Relaxed surfaces of La2ZnRhO6 (P21/c)

Miller indices refer to the conventional cell with roughly a = 5.6 Å, b = 5.7 Å, c = 9.7 Å, beta = 125.2°. A slab's termination, or an adsorbate's site, needn't be the most stable one. Unless it was free, the lattice is the bulk crystal's, which may come from another functional.

A (111) slab (16 La, 48 O, 8 Rh and 8 Zn atoms, net moment 8 μB), relaxed in r2SCAN:
80
Lattice="7.9609 0 0 -0.1621 11.1593 0 0 0 26.4559" pbc="T T F"
O 3.859 3.665 8.04
O 3.76 9.2 8.042
O 7.775 7.393 8.068
O 0.141 1.763 8.176
O 5.835 10.923 8.651
Rh 3.964 5.262 9.025
Zn 7.864 5.683 9.018
La 1.786 8.267 8.993
La 5.894 8.349 8.96
Rh 3.943 10.851 9.02
Zn 0.043 0.048 9.114
La 6.139 2.611 9.125
O 2.029 5.763 9.089
La 2.062 2.529 9.184
O 5.965 4.998 9.163
O 1.926 10.906 9.384
O 4.2 1.458 10.024
O 4.312 6.983 10.135
O 0.322 3.854 10.219
O 7.627 9.433 10.199
O 3.679 4.356 10.716
O 4.173 9.955 10.723
O 7.566 1.129 10.767
O 7.671 6.633 10.81
O 1.941 8.182 11.352
La 1.818 5.591 11.694
La 5.735 5.557 11.743
O 1.99 2.175 11.754
Zn 3.997 2.596 11.791
Rh 0.013 2.7 11.829
O 5.985 3.149 11.818
Zn 3.934 8.196 11.81
Rh -0.033 8.287 11.844
La 2.107 10.936 11.889
La 6.023 10.87 12.05
O 5.928 8.32 12.278
O 4.357 0.971 12.991
O 0.404 4.228 13.046
O 3.647 6.54 12.993
O 0.227 9.923 12.958
O 3.514 9.481 13.41
O 7.685 1.579 13.465
O 3.692 3.786 13.498
O 0.271 7.169 13.463
O 5.951 5.389 14.178
La 5.856 2.839 14.406
La 1.812 2.773 14.567
Rh 3.952 5.422 14.612
Zn -0.016 5.513 14.646
O 5.895 10.56 14.638
Rh 3.905 11.009 14.627
O 2.09 0.375 14.702
La 6.145 8.152 14.713
Zn -0.079 11.113 14.665
La 2.1 8.118 14.762
O 1.977 5.527 15.103
O 4.208 7.076 15.646
O 4.476 1.421 15.689
O 7.706 3.754 15.733
O 0.239 9.353 15.74
O 3.596 9.855 16.237
O 4.253 4.276 16.257
O 7.567 6.726 16.321
O 7.841 1.092 16.432
O 1.992 2.802 17.072
La 2.019 0.021 17.272
Zn 4.037 2.501 17.342
O 5.914 8.711 17.293
La 5.74 11.098 17.331
Rh -0.025 2.858 17.436
O 1.889 7.946 17.367
Zn 4.015 8.026 17.437
Rh -0.045 8.447 17.431
La 2.132 5.442 17.463
La 5.986 5.36 17.495
O 6.044 2.786 17.805
O 3.939 0.787 18.28
O 0.158 4.509 18.414
O 4.104 6.316 18.388
O 0.059 10.044 18.416

A (11-3) slab (16 La, 48 O, 8 Rh and 8 Zn atoms, net moment 7.9 μB), relaxed in r2SCAN:
80
Lattice="7.9609 0 0 0.0802 11.2185 0 0 0 27.111" pbc="T T F"
O 0.324 3.998 8.003
O 7.788 6.755 8.322
O 0.206 1.069 8.406
O 3.893 4.634 8.422
O 6.071 2.743 9.073
La 5.996 5.282 9.129
La 1.928 5.48 9.219
Rh 0.052 2.804 9.328
Rh 8.009 8.307 9.325
O 6.046 8.918 9.289
O 2.109 7.938 9.401
Zn 4.055 2.968 9.451
Zn 4.091 8.356 9.534
La 6.283 0.142 9.556
La 1.993 0.295 9.726
O 2.024 2.781 9.857
O 4.221 1.103 10.205
O 0.4 10.018 10.414
O 4.664 6.781 10.521
O 7.721 4.408 10.584
O 3.681 9.692 10.905
O 7.728 1.618 10.959
O 7.861 7.403 11.05
O 4.438 3.984 11.178
O 2.179 5.669 11.638
Rh 4.048 0.093 12.049
La 1.988 8.325 12.007
O 6.096 10.793 12.035
O 2.069 0.579 12.138
La 5.905 8.381 12.06
Zn 0.035 0.05 12.231
Zn 0.157 5.65 12.178
Rh 4.141 5.67 12.164
La 2.327 3.006 12.322
La 6.314 3.024 12.352
O 6.085 5.669 12.682
O 4.467 1.711 13.217
O 3.821 7.344 13.253
O 0.577 9.663 13.334
O 0.403 3.981 13.383
O 3.881 10.212 13.728
O 3.707 4.531 13.777
O 7.697 1.265 13.894
O 0.462 6.849 13.858
O 6.16 8.525 14.429
La 1.956 11.188 14.789
La 5.93 11.169 14.759
Zn 4.168 2.925 14.88
Rh 0.143 8.524 14.947
Zn 4.126 8.543 14.933
O 2.134 2.396 14.973
Rh 0.155 2.882 15.062
O 6.149 3.401 15.076
La 6.339 5.813 15.051
La 2.296 5.869 15.104
O 2.104 8.525 15.473
O 7.807 10.21 15.933
O 4.384 6.791 16.061
O 4.436 1.358 16.152
O 0.602 4.502 16.206
O 4.524 9.786 16.527
O 7.58 7.412 16.59
O 3.883 4.176 16.697
O 7.943 1.872 16.906
O 2.179 0.194 17.254
La 2.21 2.681 17.385
La 5.881 2.833 17.555
Zn 0.192 5.838 17.577
Zn 0.148 0.007 17.66
O 2.175 6.256 17.71
Rh 4.152 0.172 17.783
O 6.198 5.276 17.822
Rh 4.236 5.887 17.786
La 2.355 8.714 17.892
O 6.093 0.232 18.038
La 6.248 8.911 17.982
O 3.997 1.906 18.705
O 0.391 9.56 18.689
O 4.456 7.439 18.789
O 3.959 10.195 19.108

A (011) slab (12 La, 36 O, 6 Rh and 6 Zn atoms, net moment 6 μB), relaxed in r2SCAN with the first 22 atoms held:
60
Lattice="5.5862 0 0 -0.0583 9.6953 0 0 0 29.4401" pbc="T T F"
Zn 0 3.318 12.42
Zn 2.764 8.166 12.42
O 4.445 9.161 13.207
La 2.873 1.558 13.36
O 3.251 6.478 13.507
O 3.906 3.751 13.613
O 1.158 4.593 13.552
O 0.487 1.754 13.678
La 0.051 6.719 13.793
O 1.606 8.837 13.987
Rh 0.029 0.13 14.72
Rh 2.793 4.977 14.72
O 3.98 1.117 15.453
La 5.535 3.236 15.647
O 1.681 6.203 15.827
O 5.099 8.2 15.762
O 2.335 3.476 15.933
O 4.428 5.361 15.888
La 2.713 8.396 16.08
O 1.142 0.793 16.233
Zn 2.822 1.789 17.02
Zn 0 6.636 17.02
Zn 5.556 0.177 8.29
O 4.524 5.898 8.659
O 3.784 0.226 8.895
O 1.084 1.519 8.872
O 3.347 3.093 8.886
La 2.882 7.664 8.899
O 0.574 8.239 9.025
La 0.078 3.627 9.236
O 1.632 5.619 9.433
Rh 2.816 1.697 9.981
Rh 0.019 6.559 10.1
O 3.978 7.506 10.89
O 4.449 2.05 11.178
O 1.719 2.898 11.183
O 5.129 4.912 11.192
La -0.031 9.634 11.216
O 2.355 0.202 11.307
La 2.733 5.049 11.54
O 1.126 7.213 11.65
O 4.461 2.907 17.829
La 2.936 4.88 17.879
O 3.214 0.16 18.146
O 3.869 7.068 18.214
O 1.087 7.894 18.177
La 0.018 0.376 18.398
O 0.634 5.148 18.44
O 1.589 2.466 18.585
Rh 0.082 3.454 19.421
Rh 2.699 8.301 19.365
O 4.229 4.676 20.169
La 5.494 6.817 20.157
O 5.037 1.885 20.303
O 4.255 8.796 20.336
O 1.468 9.461 20.299
La 2.743 1.674 20.516
O 2.186 6.834 20.733
O 1.413 3.62 21.036
Zn 2.553 5.052 21

A (12-1) slab (20 La, 60 O, 10 Rh and 10 Zn atoms, net moment 10 μB), relaxed in r2SCAN with the first 34 atoms held:
100
Lattice="7.8633 0 0 0.0829 12.5295 0 0 0 28.1943" pbc="T T F"
O 3.589 0.427 12.039
O 2.05 2.786 12.041
La 5.992 8.615 12.001
O 0.376 0.36 12.059
O 0.446 7.113 12.252
O 3.66 7.136 12.319
La 2.04 5.083 12.788
O 2.027 10.7 12.877
Rh 0.104 11.169 12.997
Zn 4.035 11.169 12.997
O 6.043 11.637 13.117
La 5.948 4.725 13.206
O 4.328 2.672 13.675
O 7.541 2.695 13.742
O 7.612 9.448 13.935
La 1.996 1.192 13.993
O 5.938 7.021 13.953
O 4.399 9.381 13.955
Zn 0.083 7.394 14.261
Rh 4.015 7.394 14.261
La 5.951 1.067 14.529
O 0.417 5.341 14.588
O 3.63 5.408 14.567
O 2.091 7.767 14.569
O 0.488 12.094 14.781
O 3.701 12.117 14.848
La 2.081 10.064 15.317
O 1.986 3.151 15.406
Rh 0.062 3.62 15.526
Zn 3.994 3.62 15.526
O 6.002 4.089 15.645
La 5.989 9.705 15.735
O 4.37 7.653 16.204
O 7.583 7.676 16.27
O 1.998 1.399 7.766
O 5.969 1.701 8.022
Zn 4.079 1.133 8.132
Rh 0.05 1.209 8.055
La 5.959 7.224 8.427
O 4.339 5.21 8.627
O 7.59 5.284 8.678
O 5.987 9.622 8.707
La 2.135 3.98 8.991
O 7.833 12.095 8.977
O 4.223 11.986 9.062
Rh 4.082 9.982 9.21
Zn 7.912 9.986 9.26
O 3.883 8.052 9.442
La 5.947 3.689 9.531
O 2.099 10.3 9.549
O 0.367 2.313 9.607
O 0.225 7.971 9.575
O 3.644 2.3 9.718
La 2.039 0.102 10.257
O 2.026 5.744 10.419
Zn 3.972 6.173 10.434
Rh 0.067 6.197 10.468
O 5.967 6.608 10.66
La 6.004 12.281 10.695
O 4.396 10.229 11.122
O 7.548 10.282 11.208
O 5.946 2.018 11.401
O 7.606 4.461 11.412
La 2.039 8.709 11.38
O 4.339 4.382 11.466
Rh 3.988 2.414 11.731
Zn 0.054 2.423 11.761
O 4.411 1.802 16.525
O 7.538 1.922 16.515
La 2.016 6.208 16.468
O 6.004 11.948 16.532
Zn 0.102 12.412 16.841
Rh 4.063 12.42 16.827
La 6.019 6.061 17.091
O 0.448 10.291 17.117
O 3.673 10.464 17.091
O 2.002 0.289 17.178
O 0.441 4.631 17.216
O 3.592 4.569 17.373
O 2.055 8.173 17.848
La 1.927 2.557 17.946
Rh 0.099 8.56 18.055
Zn 4.059 8.618 18.112
O 6.005 9.018 18.073
La 6.054 2.112 18.486
O 4.319 0.048 18.782
O 5.893 4.526 18.92
O 7.596 12.494 18.909
O 7.741 6.843 18.974
La 2.049 11.124 18.952
O 4.216 6.731 19.073
Zn 0.129 4.795 19.239
Rh 3.947 4.838 19.241
La 6.063 10.933 19.3
O 0.204 2.872 19.393
O 3.798 3.03 19.595
O 2.059 5.318 19.69
O 0.449 9.531 19.831
O 3.526 9.533 19.867
La 2.054 7.641 20.132

A (11-1) slab (12 La, 36 O, 6 Rh and 6 Zn atoms, net moment 6 μB), relaxed in r2SCAN:
60
Lattice="7.8633 0 0 0.0415 7.9608 0 0 0 27.7117" pbc="T T F"
O 4.538 0.031 7.441
O 7.519 7.796 7.95
La 6.031 1.763 8.179
La 5.796 6.302 8.484
Zn 3.16 0.433 8.576
O 5.902 3.956 9.04
O 3.796 2.159 9.248
O 0.198 2.063 9.527
Rh 0.027 0.05 9.849
Rh 3.973 3.985 9.831
O 1.988 7.785 9.77
Zn 0.03 3.997 9.998
O 5.949 0.304 10.082
O 7.581 5.985 10.199
O 2.08 4.178 10.324
O 4.304 5.877 10.298
La 2.03 2.032 11.477
La 2.13 6.23 11.612
O 4.393 3.564 11.709
O 0.323 0.337 11.839
O 7.463 3.551 11.895
O 3.644 0.341 12.007
La 5.947 1.68 12.118
La 5.98 5.666 12.1
O 0.459 5.776 13.444
O 1.99 3.382 13.544
O 3.64 5.851 13.484
O 5.969 7.597 13.476
Rh 0.062 3.859 13.856
Zn 3.994 3.859 13.856
Zn 0.083 7.839 13.856
Rh 4.015 7.839 13.856
O 2.019 0.121 14.236
O 4.347 1.867 14.228
O 5.997 4.336 14.168
O 7.529 1.943 14.267
La 2.008 2.052 15.612
La 2.041 6.038 15.594
O 4.343 7.377 15.705
O 0.525 4.167 15.817
O 7.665 7.381 15.873
O 3.594 4.154 16.003
La 5.858 1.488 16.1
La 5.957 5.687 16.235
O 3.684 1.841 17.414
O 5.908 3.54 17.388
O 0.406 1.733 17.513
O 2.038 7.414 17.63
Zn 0.095 3.721 17.714
Rh 4.015 3.733 17.881
Rh 0.097 7.668 17.863
O 6.041 7.894 17.942
O 7.789 5.655 18.184
O 4.192 5.559 18.464
O 2.085 3.762 18.671
Zn 4.828 7.285 19.136
La 2.191 1.416 19.228
La 1.957 5.955 19.533
O 0.51 7.883 19.761
O 3.45 7.687 20.27

A (10-1) slab (8 La, 24 O, 4 Rh and 4 Zn atoms, net moment 4 μB), relaxed in r2SCAN:
40
Lattice="5.6719 0 0 0 7.8633 0 0 0 26.34" pbc="T T F"
O 4.588 7.803 8.045
O 4.829 4.115 8.093
O 2.859 2.039 8.692
Rh 2.912 0.135 8.977
La 5.405 2.07 9.039
Zn 3.082 4.05 9.008
La 0.133 5.963 8.965
O 2.658 5.978 9.285
O 1.178 0.349 10.048
O 1.19 3.679 10.225
O 3.878 0.321 10.654
O 4.025 3.626 10.774
O 5.488 5.944 11.276
La 2.496 2.005 11.729
Zn 5.667 0.035 11.771
Rh 5.657 3.993 11.793
La 3.03 5.942 11.788
O 0.083 2.006 12.237
O 1.574 4.378 12.941
O 1.663 7.546 12.947
O 4.499 4.353 13.393
O 4.41 7.52 13.399
O 2.919 2.029 14.103
Rh 2.821 0.042 14.547
La 5.332 2.03 14.611
Zn 2.831 4 14.569
La 0.194 5.956 14.552
O 2.653 5.955 15.064
O 1.189 0.409 15.566
O 1.042 3.714 15.686
O 4.026 0.357 16.115
O 4.014 3.686 16.292
O 5.494 5.92 17.055
La 2.569 1.965 17.301
Zn 0.246 7.849 17.332
Rh 0.076 3.9 17.363
La 2.969 5.936 17.375
O 0.023 1.997 17.648
O 1.993 7.784 18.247
O 1.752 4.095 18.295

A (010) slab (8 La, 24 O, 4 Rh and 4 Zn atoms, net moment 4 μB), relaxed in r2SCAN:
40
Lattice="5.5862 0 0 -0.0583 7.8631 0 0 0 26.5898" pbc="T T F"
O 1.074 0.123 8.082
O 0.847 3.817 8.156
O 3.237 1.949 8.901
La 0.102 5.855 8.928
Rh 2.725 0.066 9.048
Zn 2.583 3.813 9.071
O 2.456 5.922 9.176
La 0.03 1.978 9.276
O 4.366 7.572 10.12
O 4.39 4.264 10.261
O 1.77 0.325 10.72
O 1.601 3.583 10.838
La 2.855 5.897 11.609
Zn 5.571 0.018 11.845
O 5.116 1.959 11.766
Rh 5.556 3.924 11.875
O 0.434 5.913 11.875
La 2.782 1.988 12.211
O 3.971 4.273 13.048
O 3.86 7.532 13.083
O 1.207 0.342 13.542
O 1.096 3.601 13.507
La -0.04 5.919 14.379
O 3.256 1.981 14.714
Zn 2.749 3.95 14.745
Rh 2.733 7.855 14.714
O 2.294 5.891 14.824
La 0.092 1.965 14.981
O 4.365 7.514 15.752
O 4.534 4.257 15.869
O 1.626 0.333 16.329
O 1.602 3.641 16.469
La 2.794 5.91 17.314
O 5.278 1.991 17.414
Rh 5.489 3.998 17.542
Zn 5.347 7.745 17.519
La 2.924 1.924 17.662
O 0.415 5.88 17.689
O 3.611 7.749 18.434
O 3.838 4.054 18.508

A (11-3) slab (16 La, 48 O, 8 Rh and 8 Zn atoms, net moment 8 μB), relaxed in r2SCAN:
80
Lattice="7.9609 0 0 0.0802 11.2185 0 0 0 26.486" pbc="T T F"
O 7.792 0.955 8.07
O 0.122 6.557 8.105
O 3.911 10.287 8.134
O 3.965 4.747 8.202
O 6.067 8.449 8.655
Rh 7.929 8.203 9.048
La 1.972 11.094 9.001
La 5.925 11.058 9.031
Rh 7.96 2.583 9.064
Zn 3.927 3.009 9.061
O 6.056 3.071 9.108
La 6.065 5.531 9.14
Zn 4.056 8.574 9.103
O 2.003 2.271 9.18
La 2.162 5.727 9.223
O 1.995 8.248 9.41
O 0.352 4.327 10.074
O 7.808 9.972 10.098
O 4.283 6.771 10.2
O 4.344 1.237 10.263
O 7.674 7.231 10.695
O 7.699 1.676 10.754
O 3.676 4.007 10.848
O 4.35 9.544 10.84
O 2.118 11.215 11.374
La 1.877 2.619 11.715
La 5.739 2.71 11.776
O 6.019 5.127 11.779
Zn 0.062 5.529 11.801
Zn 0.106 11.151 11.83
Rh 3.987 0.02 11.865
Rh 4.037 5.653 11.86
O 2.052 6.093 11.856
La 2.27 8.478 11.938
La 6.167 8.536 12.011
O 6.026 11.211 12.274
O 3.692 1.694 13.001
O 4.394 7.256 12.995
O 0.313 9.469 12.953
O 0.457 3.988 13.066
O 3.664 10.069 13.42
O 0.349 1.145 13.485
O 3.808 4.588 13.533
O 7.689 6.802 13.491
O 6.056 2.846 14.212
La 5.916 5.522 14.475
La 1.852 5.579 14.548
Rh 0.054 2.819 14.621
O 2.069 7.964 14.63
Rh 0.084 8.405 14.626
La 6.263 0.129 14.71
Zn 4.015 2.906 14.656
Zn 4.059 8.529 14.685
O 6.063 8.931 14.707
La 2.164 0.22 14.771
O 2.003 2.842 15.111
O 7.733 4.514 15.646
O 0.445 10.05 15.637
O 4.303 1.163 15.732
O 4.408 6.826 15.791
O 7.658 1.602 16.223
O 7.799 7.286 16.286
O 4.274 4.085 16.388
O 3.77 9.73 16.412
O 2.126 5.809 17.076
O 2.038 0.567 17.306
La 1.959 8.33 17.263
La 6.017 8.526 17.346
Rh 4.042 0.256 17.422
Zn 0.065 5.483 17.383
Rh 4.153 5.854 17.438
Zn 0.194 11.048 17.425
O 6.026 10.986 17.378
La 2.149 2.963 17.485
La 6.157 2.999 17.455
O 6.015 5.609 17.831
O 0.156 9.31 18.284
O 4.21 1.884 18.416
O 0.21 3.771 18.352
O 3.999 7.5 18.381

A (21-3) slab (20 La, 60 O, 10 Rh and 10 Zn atoms, net moment 12 μB), relaxed in r2SCAN with the first 39 atoms held:
100
Lattice="9.6955 0 0 3.0929 10.784 0 0 0 27.9608" pbc="T T F"
O 2.366 0.531 11.887
Rh 1.709 2.404 12.05
Rh 3.256 7.796 12.05
O 10.748 4.277 12.213
La 4.816 1.646 12.586
O 7.123 9.028 12.66
La 6.675 6.666 12.81
O 2.882 9.647 12.838
O 5.341 4.229 12.912
O 9.783 1.759 12.992
O 11.453 7.005 13.081
Zn 8.216 0.437 13.241
Zn 9.763 5.829 13.241
O 8.072 4.652 13.402
O 9.742 9.898 13.49
O 6.948 2.01 13.645
O 4.489 7.428 13.57
La 3.155 4.991 13.672
O 2.707 2.629 13.822
La 5.014 10.012 13.897
O 8.777 7.38 14.269
Rh 6.574 3.861 14.433
Rh 8.12 9.253 14.433
O 4.371 0.342 14.596
O 10.441 5.094 15.043
La 11.227 8.495 14.968
La 9.993 2.732 15.193
O 6.2 5.712 15.22
O 8.659 0.294 15.295
O 6.499 8.608 15.375
O 5.076 3.07 15.464
Zn 3.385 1.894 15.624
Zn 4.932 7.286 15.624
O 1.695 0.718 15.785
O 3.365 5.963 15.873
O 7.807 3.493 15.953
O 3.664 8.859 16.028
La 6.473 1.056 16.055
O 9.118 9.478 16.205
O 6.924 6.169 8.043
O 5.296 1.348 8.085
La 7.866 9.765 8.126
O 1.634 3.594 8.195
La 6.581 3.771 8.294
O 2.817 7.065 8.266
O 8.109 1.81 8.476
Zn 9.681 2.844 8.61
Zn 11.175 8.292 8.611
O 9.701 6.948 8.808
O 4.485 4.459 8.91
O 10.066 9.813 8.853
O 5.822 10.522 8.931
La 3.21 2.141 9.024
La 4.894 6.948 9.154
O 8.688 4.422 9.473
Rh 6.651 0.957 9.584
Rh 8.074 6.351 9.633
La 1.605 5.4 9.739
O 7.45 8.282 9.823
O 0.692 2.08 10.334
O 6.212 2.733 10.461
La 3.35 10.569 10.499
O 5.104 0.139 10.592
O 11.721 8.335 10.618
O 6.473 5.674 10.654
Zn 6.408 9.78 10.839
Zn 4.893 4.393 10.905
O 4.748 8.592 10.977
O 7.826 0.595 11.158
O 3.366 3.048 11.162
O 3.578 5.982 11.181
La 9.514 8.879 11.336
O 8.958 6.546 11.447
La 8.33 3.188 11.563
La 8.434 6.051 16.185
O 2.464 3.346 16.766
Rh 3.25 10.677 16.834
Rh 1.728 5.263 16.9
O 10.78 7.203 17.047
O 4.106 1.066 17.307
La 4.751 4.325 17.449
O 9.518 1.774 17.575
O 9.787 4.554 17.631
La 6.649 9.5 17.724
O 11.506 9.725 17.801
Zn 9.763 8.822 17.924
O 6.402 2.379 18.039
Zn 8.201 3.186 18.023
O 5.458 7.187 18.096
O 8.12 7.619 18.188
La 3.158 7.868 18.249
O 4.431 10.226 18.308
O 2.832 5.528 18.459
La 1.927 1.887 18.657
Rh 6.982 6.225 18.844
O 8.929 10.399 18.848
Rh 4.981 1.275 18.991
O 4.084 2.909 19.304
O 7.495 4.597 19.359
O 3.409 0.362 19.65

A (10-2) slab (12 La, 36 O, 6 Rh and 6 Zn atoms, net moment 6 μB), relaxed in r2SCAN:
60
Lattice="5.6719 0 0 0 9.6793 0 0 0 29.2541" pbc="T T F"
O 3.249 9.264 8.32
Zn 2.712 1.349 8.354
O 5.594 4.457 8.62
O 0.941 1.723 8.914
La 5.609 9.161 8.948
La 3.117 5.021 9.147
O 1.567 6.976 9.132
O 3.779 2.584 9.301
O 4.422 7.045 9.401
Rh 5.622 3.197 9.959
Rh 2.885 8.087 10.03
O 1.647 4.088 10.74
O 1.31 9.122 10.811
O 4.118 9.361 11.004
O 4.52 4.445 11.136
La 0.289 6.368 11.231
La 2.569 1.635 11.331
O 0.057 1.984 11.583
O 2.734 6.763 11.568
Zn 5.654 0.052 12.318
Zn 2.846 4.863 12.371
O 5.535 7.819 13.098
O 2.958 2.991 13.187
O 1.681 0.409 13.5
O 1.154 5.237 13.452
La 5.406 3.282 13.573
La 3.097 8.11 13.553
O 4.451 0.682 13.911
O 4.043 5.533 13.89
Rh 0.001 6.481 14.59
Rh 2.837 1.616 14.664
O 1.615 7.415 15.343
O 1.207 2.565 15.365
La 2.57 4.815 15.681
La 0.261 9.666 15.701
O 3.99 2.86 15.802
O 4.517 7.688 15.754
O 0.122 5.107 16.067
O 2.699 0.279 16.156
Zn 0.01 3.234 16.883
Zn 2.818 8.045 16.936
O 5.57 1.334 17.686
O 2.893 6.113 17.671
La 5.405 6.463 17.923
La 3.125 1.73 18.023
O 1.684 3.653 18.118
O 1.282 8.416 18.25
O 4.146 8.655 18.443
O 4.483 4.01 18.514
Rh 0.049 0.01 19.224
Rh 2.786 4.9 19.295
O 1.586 1.053 19.853
O 0.943 5.513 19.953
O 4.403 1.121 20.122
La 0.281 3.076 20.107
O 3.777 6.375 20.34
La 2.773 8.616 20.306
O 2.758 3.641 20.634
Zn 5.548 6.748 20.9
O 0.413 8.513 20.934

A (100) slab (12 La, 36 O, 6 Rh and 6 Zn atoms, net moment 6 μB), relaxed in r2SCAN:
60
Lattice="5.6719 0 0 0 9.6118 0 0 0 29.3498" pbc="T T F"
O 0.783 4.155 8.406
Zn 2.617 4.435 8.41
O 1.698 8.438 8.701
O 3.857 3.166 8.924
La 2.552 1.19 9.029
La 0.089 6.518 9.155
O 4.479 8.458 9.21
O 0.204 1.341 9.299
O 3.18 6.012 9.294
Rh 5.655 3.129 9.946
Rh 2.866 7.86 10.088
O 5.519 4.923 10.886
O 2.818 0.084 10.967
O 1.708 2.791 11.04
O 1.159 7.43 11.168
La 5.437 9.538 11.259
La 3.165 4.674 11.423
O 4.639 2.394 11.552
O 3.988 7.259 11.657
Zn 2.876 1.557 12.389
Zn 0.007 6.34 12.464
O 1.168 0.617 13.134
O 1.702 5.381 13.176
La 0.323 3.14 13.446
O 4.085 0.311 13.515
La 2.578 8.015 13.472
O 4.495 5.057 13.564
O 2.741 2.902 13.89
O 0.166 7.722 13.942
Rh 0.022 0.004 14.655
Rh 2.858 4.776 14.695
O 3.002 6.669 15.408
O 5.577 1.877 15.46
O 1.249 4.468 15.835
O 1.659 9.334 15.786
La 3.159 1.639 15.904
La 5.414 6.376 15.878
O 4.004 4.163 16.216
O 4.538 9.01 16.173
Zn 2.843 8.051 16.886
Zn 0.04 3.223 16.96
O 1.152 7.133 17.693
O 1.803 2.385 17.797
La 0.329 0.106 17.926
La 2.601 4.853 18.091
O 3.995 6.961 18.182
O 4.544 1.989 18.31
O 5.654 4.695 18.383
O 2.683 9.468 18.464
Rh 0.03 6.531 19.261
Rh 2.819 1.651 19.404
O 3.04 3.439 20.051
O 1.643 5.934 20.14
O 0.344 8.379 20.056
La 2.925 7.873 20.195
La 5.388 3.59 20.321
O 1.021 1.614 20.426
O 4.534 5.953 20.649
Zn 5.453 0.345 20.94
O 3.619 0.624 20.944

A (011) slab (12 La, 36 O, 6 Rh and 6 Zn atoms, net moment 5.9 μB), relaxed in r2SCAN with the first 20 atoms held:
60
Lattice="5.5862 0 0 -0.0583 9.6953 0 0 0 28.6527" pbc="T T F"
Zn 2.822 1.789 12.42
Zn 0 6.636 12.42
O 4.503 2.784 13.207
La 2.873 4.877 13.36
O 3.309 0.101 13.507
O 3.906 7.069 13.613
O 1.158 7.912 13.552
O 0.487 5.072 13.678
La 0.109 0.342 13.793
O 1.665 2.46 13.987
Rh 0.029 3.448 14.72
Rh 2.793 8.295 14.72
O 3.98 4.435 15.453
La 5.535 6.554 15.647
O 5.158 1.823 15.762
O 1.681 9.521 15.827
O 2.335 6.794 15.933
O 4.428 8.679 15.888
La 2.771 2.019 16.08
O 1.142 4.111 16.233
Zn 0.071 3.454 8.191
Zn 3.132 8.128 8.352
O 4.377 9.491 8.355
O 3.553 6.379 8.644
O 1.254 4.736 8.765
O 3.945 3.595 8.9
La 2.908 1.548 9.068
O 0.613 1.853 9.055
La 0.197 6.717 9.32
O 1.614 8.789 9.281
Rh 0.052 0.144 10.029
Rh 2.899 4.972 9.961
O 4.113 1.114 10.95
O 5.06 8.17 11.1
La 0.041 3.216 11.204
O 4.52 5.333 11.171
O 1.763 6.22 11.176
O 2.392 3.453 11.258
O 1.241 0.731 11.596
La 2.71 8.385 11.601
Zn 0.051 0.284 17.001
Zn 2.832 5.084 17.018
O 4.494 6.144 17.816
La 2.852 8.226 17.957
O 3.324 3.362 18.061
O 3.967 0.661 18.198
O 1.196 1.525 18.237
O 0.476 8.438 18.258
La 0.114 3.655 18.545
O 1.665 5.791 18.587
Rh 0.007 6.787 19.348
Rh 2.873 1.914 19.39
O 4.027 7.735 20.029
La 5.55 0.155 20.141
O 4.542 2.259 20.291
O 1.897 3.303 20.333
O 5.039 5.184 20.325
O 2.381 0.467 20.401
La 2.77 5.434 20.574
O 1.112 7.394 20.693

A (013) slab (20 La, 60 O, 10 Rh and 10 Zn atoms, net moment 10 μB), relaxed in r2SCAN with the first 39 atoms held:
100
Lattice="5.5862 0 0 -0.0583 18.7446 0 0 0 28.0529" pbc="T T F"
Zn 2.822 0.925 11.752
Zn 0 10.297 11.752
O 4.503 2.179 11.949
O 1.158 11.964 12.112
La 5.535 6.66 12.224
O 5.099 16.191 12.267
O 2.335 7.011 12.356
La 2.713 16.518 12.449
O 3.906 11.26 12.579
O 1.665 2.279 12.787
Rh 0.029 3.499 12.941
Rh 2.793 12.872 12.941
O 3.98 4.72 13.095
O 1.681 14.483 13.304
La 2.873 9.225 13.434
O 3.251 18.733 13.527
O 0.487 9.552 13.616
La 0.109 0.339 13.658
O 4.428 13.78 13.771
O 1.142 4.82 13.933
Zn 2.822 6.074 14.131
Zn 0 15.446 14.131
O 4.503 7.328 14.328
O 1.158 17.113 14.491
O 5.158 2.595 14.646
La 5.535 11.809 14.603
O 2.335 12.159 14.735
La 2.771 2.922 14.828
O 3.906 16.409 14.958
O 1.665 7.428 15.167
Rh 0.029 8.648 15.321
Rh 2.793 18.021 15.321
O 3.98 9.868 15.474
O 1.739 0.887 15.683
La 2.873 14.374 15.813
O 3.309 5.137 15.906
La 0.109 5.487 16.038
O 0.487 14.701 15.995
O 4.487 0.184 16.15
O 3.676 1.081 8.004
Rh 2.715 2.734 8.327
O 1.263 3.92 8.312
La 2.787 17.758 8.81
O 3.087 8.784 8.894
O 0.476 18.142 8.896
O 4.203 3.577 9.119
La 5.44 8.751 9.158
O 1.712 13.156 9.281
Zn 0.036 5.095 9.367
O 4.293 15.851 9.449
Zn 2.887 14.569 9.575
La 5.427 1.543 9.833
O 1.078 6.806 9.823
O 5.103 10.884 9.822
O 2.219 1.951 10.022
La 2.773 11.271 10.148
O 4.037 6.149 10.181
O 1.619 15.976 10.349
Rh 2.736 7.717 10.481
Rh -0.052 17.121 10.523
O 3.893 18.353 10.718
O 1.567 9.29 10.97
La 2.843 4.23 11.135
La 0.217 13.925 11.12
O 0.471 4.406 11.226
O 3.482 13.561 11.222
O 4.336 8.61 11.367
O 1.08 18.413 11.546
O 1.153 9.943 16.319
Zn 0.088 1.831 16.452
Zn 2.837 11.155 16.479
O 4.427 12.572 16.765
O 1.261 3.499 16.934
La 5.532 16.916 16.923
O 5.022 7.764 16.996
O 2.303 17.299 17.105
O 4.098 2.839 17.348
La 2.635 8.116 17.304
O 1.626 12.54 17.37
Rh 2.86 4.439 17.769
Rh 0.103 13.775 17.762
O 1.689 6.005 17.983
O 4.002 14.953 18.02
La 3.042 0.851 18.237
O 0.67 1.068 18.345
La 0.002 10.465 18.332
O 3.246 10.502 18.388
O 4.584 5.37 18.567
O 1.415 14.884 18.724
Zn 0.066 6.943 18.812
Zn 2.715 16.367 18.831
O 4.367 17.635 18.98
La 2.991 12.953 19.133
La 0.029 3.367 19.237
O 0.936 8.539 19.159
O 2.425 3.485 19.364
O 5.31 12.641 19.381
Rh 0.1 18.684 19.819
O 1.729 17.764 19.894
O 4.529 1.41 20.163
